Relaxed crystal structures

Ca3LaCr2Ti2O12 (P1), relaxed in r2SCAN+U:
{"group": "P1", "cell": {"a": 5.401, "b": 5.437, "c": 7.622, "alpha": 89.92, "beta": 89.95, "gamma": 89.36}, "sites": [["Ca", "1a", 0, 0, 0], ["Ca", "1a", 0.0176, 0.9307, 0.5034], ["Ca", "1a", 0.5019, 0.426, 0.5044], ["La", "1a", 0.514, 0.491, 0.001], ["Cr", "1a", 0.0101, 0.4631, 0.2561], ["Cr", "1a", 0.5082, 0.9653, 0.7498], ["Ti", "1a", 0.009, 0.4658, 0.7446], ["Ti", "1a", 0.5108, 0.9622, 0.259], ["O", "1a", 0.0683, 0.4437, 0.0066], ["O", "1a", 0.2221, 0.1826, 0.7113], ["O", "1a", 0.2219, 0.1883, 0.2934], ["O", "1a", 0.2947, 0.6746, 0.7179], ["O", "1a", 0.2978, 0.6783, 0.2889], ["O", "1a", 0.4354, 0.9631, 0.0044], ["O", "1a", 0.5826, 0.9745, 0.5009], ["O", "1a", 0.7251, 0.2516, 0.7807], ["O", "1a", 0.7268, 0.2468, 0.2205], ["O", "1a", 0.7977, 0.7449, 0.2105], ["O", "1a", 0.7951, 0.7487, 0.7941], ["O", "1a", 0.935, 0.4899, 0.4967]]}

Ba2MnTiO6 (R-3m), relaxed in r2SCAN+U:
{"group": "R-3m", "cell": {"a": 5.694, "c": 27.866}, "sites": [["Ba", "6c", 0, 0, 0.1296], ["Ba", "6c", 0, 0, 0.2849], ["Mn", "3a", 0, 0, 0], ["Mn", "3b", 0, 0, 0.5], ["Ti", "6c", 0, 0, 0.4069], ["O", "18h", 0.1484, 0.8516, 0.4566], ["O", "18h", 0.1629, 0.8371, 0.039]]}

Ba4MnTiO8 (Cmmm), relaxed in r2SCAN+U:
{"group": "Cmmm", "cell": {"a": 5.606, "b": 13.324, "c": 5.604}, "sites": [["Mn", "2a", 0, 0, 0], ["Ti", "2c", 0.5, 0, 0.5], ["Ba", "4i", 0, 0.355, 0], ["Ba", "4j", 0, 0.144, 0.5], ["O", "8o", 0.2467, 0, 0.2461], ["O", "4i", 0, 0.1458, 0], ["O", "4j", 0, 0.3528, 0.5]]}
